In2SnO5 (Cmcm)

The starting structure is a guess, made by putting other elements into a known structure and scaling its cell.

How was it computed?
HSE06: hybrid DFT, gave the structure
r2SCAN: meta-GGA DFT, relaxed for itself
MACE-MPA-0+D3(BJ): machine-learned potential, relaxed for itself

Computing times, on virtual CPUs of a shared AMD EPYC server
Method | k-points | One run
HSE06 | 7×7×3 | 72 s on 6 CPUs
r2SCAN | 7×7×3 | 83 s on 1 CPU
r2SCAN+rVV10 | 7×7×3 | 46 s on 1 CPU
HSE12 | 4×4×2 | 73 s on 2 CPUs
MACE-MPA-0+D3(BJ) | n/a | under 1 s on 1 CPU
One run is the wall time to compute the 16-atom cell from scratch, at fixed geometry with those k-points, plus any analysis of its bands, orbitals and charges, which differs between methods.

Where are the atoms?
The crystal is orthorhombic (Cmcm). Its primitive cell in POSCAR format:
In2SnO5
1.0
2.0009 -5.3561 0
2.0009 5.3561 0
0 0 10.4948
O In Sn
10 4 2
Direct
0.255 0.745 0.25
0.745 0.255 0.75
0.9495 0.0505 0.1157
0.0505 0.9495 0.8843
0.0505 0.9495 0.6157
0.9495 0.0505 0.3843
0.7007 0.2993 0.0871
0.2993 0.7007 0.9129
0.2993 0.7007 0.5871
0.7007 0.2993 0.4129
0.8624 0.1376 0.5667
0.1376 0.8624 0.4333
0.1376 0.8624 0.0667
0.8624 0.1376 0.9333
0.8182 0.1818 0.25
0.1818 0.8182 0.75

In has 6 O at 2.08 to 2.37 Å; Sn has 6 O at 1.99 to 2.12 Å.

What does the calculation predict?
Property | HSE06 | r2SCAN | MACE-MPA-0+D3(BJ)
Band gap (eV) | 2.98 | 1.99 | n/a
Formation energy (eV/atom) | −1.610 | −1.799 | −1.801
Volume per atom (Å³) | 14.06 | 14.14 | 14.42
Bulk modulus (GPa) | n/a | n/a | 142
Harmonic-mean electron mass (m_e) | n/a | 0.228 | n/a
Shear modulus (GPa) | n/a | n/a | 49

In HSE06 the gap is indirect.

What is known of its stability?
At 0 K, PBEsol in a DFT program finds no imaginary vibration at the zone centre.